Relaxed structures: Sc3Si5 on In2AsP(110)

The contact is strained to fit the semiconductor's face, in one or more orientations, and the learned potential PET-MAD chose the terminations. DFT then relaxed each cell, with the semiconductor's middle held.

A periodic cell with two interfaces (As17In34P17Sc33Si40), relaxed in r2SCAN:
141
Lattice="4.2479 6.001 0 -8.4958 6.001 0 0.5438 1.312 39.5471" pbc="T T T"
In 0 0.047 1.062
In -4.248 6.048 1.062
In 0 6.048 1.062
P -6.372 7.501 1.062
P -2.124 7.501 1.062
P 2.124 7.501 1.062
In -2.124 2.953 3.186
As -4.248 4.501 3.186
As 0 4.501 3.186
In -6.372 8.954 3.186
In -2.124 8.954 3.186
As -4.248 10.502 3.186
In -4.248 6.048 5.309
In 0 6.048 5.309
P -6.372 7.501 5.309
P -2.124 7.501 5.309
P 2.124 7.501 5.309
In -4.248 12.049 5.309
As -4.272 4.331 7.288
In -2.03 2.986 7.418
In -6.439 8.987 7.439
As -4.246 10.453 7.378
In -2.166 8.831 7.471
As 0.018 4.642 7.583
In 4.216 6.133 9.342
In -4.232 5.621 9.49
P -6.283 7.498 9.542
P -2.235 7.43 9.567
P 2.207 7.7 9.634
In 0.051 6.219 9.834
Sc -4.2 8.097 11.07
As -3.91 10.693 11.583
In -1.744 2.792 12.074
Sc -7.326 7.108 12.107
In 2.131 3.913 12.201
In -4.805 5.045 12.247
As 0.249 5.856 12.575
As -2.58 7.868 13.182
Sc -0.105 8.385 14.016
Sc -2.152 5.374 14.06
Sc -2.86 10.317 14.27
Sc 0.302 3.557 14.447
Sc 2.451 6.536 14.417
Sc -4.935 7.29 14.429
Si -7.605 6.934 14.852
Si -5.493 9.919 14.984
Si -4.445 4.695 15.457
Si -2.244 3.112 15.56
Si -0.137 6.172 15.65
Si -2.251 7.647 15.618
Si -6.175 5.894 16.409
Si -0.513 1.89 16.466
Si 1.596 4.918 16.503
Si -4.022 8.908 16.464
Sc -6.521 8.4 17.33
Sc -4.396 11.407 17.352
Sc -0.73 4.304 17.648
Sc -3.819 6.489 17.617
Sc -1.685 9.502 17.61
Sc 1.409 7.311 17.673
Si -3.337 3.901 17.778
Si -1.204 6.903 18.003
Si -0.172 1.673 18.87
Si 1.974 4.654 18.888
Si -6.482 6.131 18.853
Si -4.371 9.138 18.854
Si -1.994 2.964 19.647
Si -4.667 4.845 19.633
Si 0.169 5.924 19.682
Si -2.589 7.878 19.675
Sc -2.272 5.414 20.618
Sc -0.155 8.399 20.608
Sc 0.412 3.494 20.864
Sc 2.547 6.52 20.87
Sc -4.963 7.293 20.857
Sc -2.832 10.311 20.854
Si -5.457 9.908 21.223
Si -7.584 6.902 21.256
Si -2.262 3.14 22.099
Si -4.401 4.648 22.112
Si -0.157 6.167 22.118
Si -2.265 7.664 22.11
Si -0.481 1.89 22.931
Si 1.643 4.895 22.887
Si -6.187 5.909 22.905
Si -4.059 8.926 22.891
Sc -6.518 8.408 23.758
Sc -4.399 11.405 23.841
Sc -0.732 4.336 24.119
Sc -3.81 6.505 24.108
Sc 1.393 7.302 24.14
Sc -1.707 9.485 24.141
Si -3.36 3.934 24.579
Si -1.215 6.893 24.65
Si -0.095 1.677 25.336
Si 1.91 4.649 25.275
Si -6.463 6.162 25.281
Si -4.378 9.085 25.276
Si -1.884 2.931 26.132
Si -4.731 4.929 26.272
Si 0.193 5.88 26.297
Si -2.628 7.86 26.299
Sc -0.099 8.409 26.98
Sc -2.288 5.371 27.317
Sc 2.698 6.4 27.343
Sc -3.018 10.411 27.251
Sc -5.031 7.387 27.516
Sc 0.484 3.447 27.553
P -5.458 9.892 27.839
As -7.551 6.901 28.012
P -2.095 2.834 28.374
In -2.04 8.331 29.227
In -0.085 5.898 29.518
As -3.818 6.21 29.737
In -2.398 11.329 30.254
In 2.782 4.942 30.38
Sc 0.692 9.597 30.406
In 0.479 1.303 31.986
P -1.62 2.904 32.021
P -1.42 8.942 32.039
In 0.646 7.137 32.051
In -3.674 7.5 32.146
P -5.855 8.9 32.067
In -1.58 4.265 34.238
In 2.668 4.265 34.238
As -3.704 5.813 34.238
As 0.544 5.813 34.238
In -1.58 10.266 34.238
As -3.704 11.814 34.238
In 0.544 1.359 36.362
P -1.58 2.812 36.362
In -3.704 7.36 36.362
In 0.544 7.36 36.362
P -5.828 8.813 36.362
P -1.58 8.813 36.362
In -1.58 4.265 38.485
As -3.704 5.813 38.485
As 0.544 5.813 38.485
In -5.828 10.266 38.485
In -1.58 10.266 38.485
As -3.704 11.814 38.485

A periodic cell with two interfaces (As18In36P18Sc26Si34), relaxed in r2SCAN:
132
Lattice="0 6.001 0 -12.7437 0 0 -0.9655 -2.7894 38.1948" pbc="T T T"
In -12.744 0.047 1.062
In -8.496 0.047 1.062
In -4.248 0.047 1.062
P -10.62 1.5 1.062
P -6.372 1.5 1.062
P -2.124 1.5 1.062
In -10.62 2.953 3.186
In -6.372 2.953 3.186
In -2.124 2.953 3.186
As -12.744 4.501 3.186
As -8.496 4.501 3.186
As -4.248 4.501 3.186
In -12.744 0.047 5.309
In -8.496 0.047 5.309
In -4.248 0.047 5.309
P -10.62 1.5 5.309
P -6.372 1.5 5.309
P -2.124 1.5 5.309
In -10.676 2.904 7.447
In -2.073 2.966 7.429
As -8.53 4.453 7.386
As -4.227 4.502 7.432
In -6.374 2.962 7.459
As -12.727 4.546 7.473
In -8.404 0.09 9.407
In -4.375 0.131 9.491
P -10.639 1.418 9.541
P -2.105 1.597 9.653
P -6.397 1.652 9.672
In -12.792 -0.089 9.791
In -1.449 3.689 11.236
As -8.184 4.351 11.425
In -10.682 3.036 11.587
As -3.978 4.762 11.68
Sc -2.153 0.611 12.231
Sc -7.239 1.837 12.232
As -12.309 0.639 12.836
Sc -9.858 -0.092 13.162
In -4.586 2.643 13.151
Si -7.196 -0.938 13.463
Si -0.904 2.591 13.665
Sc -4.7 -0.187 14.182
Sc -11.13 2.846 14.444
Si -2.097 -0.965 14.594
Si -8.566 2.001 14.569
Si -2.588 1.403 14.947
Si -8.985 4.306 15.076
Sc -12.721 0.262 15.531
Sc -6.395 3.239 15.51
Si -3.672 3.661 15.701
Si -10.024 0.647 15.902
Sc -7.458 0.163 16.32
Sc -1.082 3.217 16.409
Si -4.704 1.379 16.515
Si -11.073 4.411 16.65
Si -5.08 -0.891 16.903
Si -11.481 2.11 17.05
Sc -2.605 -0.096 17.478
Sc -8.973 2.906 17.502
Si -6.457 2.075 17.981
Si -12.827 -0.886 18.071
Si -6.798 4.362 18.297
Si -0.531 1.387 18.414
Sc -4.084 3.148 18.506
Sc -10.501 0.202 18.694
Si -7.875 0.597 19.087
Si -1.517 3.649 19.134
Sc -5.258 0.226 19.573
Sc -11.633 3.193 19.652
Si -2.625 1.246 19.936
Si -8.948 4.342 19.869
Si -3.089 -1.062 20.329
Si -9.278 2.06 20.288
Sc -6.794 3.002 20.677
Sc -13.18 -0.124 20.794
Si -4.264 2.444 21.193
Si -10.608 -0.863 21.333
Si -11.113 1.407 21.694
Sc -8.131 0.051 21.81
Sc -1.768 3.093 21.829
Si -5.167 -1.221 21.974
Si -5.753 1.033 22.341
Si -12.022 3.706 22.505
Sc -3.056 0.323 22.677
Sc -9.437 3.155 22.859
Si -13.09 1.297 23.313
Si -6.969 4.013 23.331
Si -0.949 -1.026 23.64
Sc -4.607 2.882 23.862
Sc -10.955 -0.067 24.037
Si -7.392 1.745 23.984
Si -2.106 2.529 24.521
Si -8.39 -0.596 24.688
Sc -5.721 -0.186 24.877
Sc -12.379 3.214 25.187
P -3.422 0.79 25.285
Sc -0.923 0.374 26.036
In -9.535 2.914 26.108
In -3.093 -1.772 26.36
P -11.409 -0.896 26.518
In -5.756 2.853 26.489
P -7.565 -1.29 26.698
As -0.907 1.873 28.334
In -2.95 0.102 28.623
As -9.463 1.833 28.606
As -5.211 1.57 28.713
In -7.46 0.192 28.812
In -11.551 0.264 28.766
In -5.19 3.241 30.744
In -0.966 3.201 30.684
P -11.609 -1.302 30.784
P -7.333 -1.338 30.831
P -3.063 -1.309 30.776
In -9.474 3.277 30.768
In -11.585 0.163 32.886
In -7.337 0.163 32.886
In -3.089 0.163 32.886
As -9.461 1.712 32.886
As -5.213 1.712 32.886
As -0.965 1.712 32.886
P -11.585 -1.289 35.009
P -7.337 -1.289 35.009
P -3.089 -1.289 35.009
In -9.461 3.259 35.009
In -5.213 3.259 35.009
In -0.965 3.259 35.009
In -11.585 0.163 37.133
In -7.337 0.163 37.133
In -3.089 0.163 37.133
As -9.461 1.712 37.133
As -5.213 1.712 37.133
As -0.965 1.712 37.133
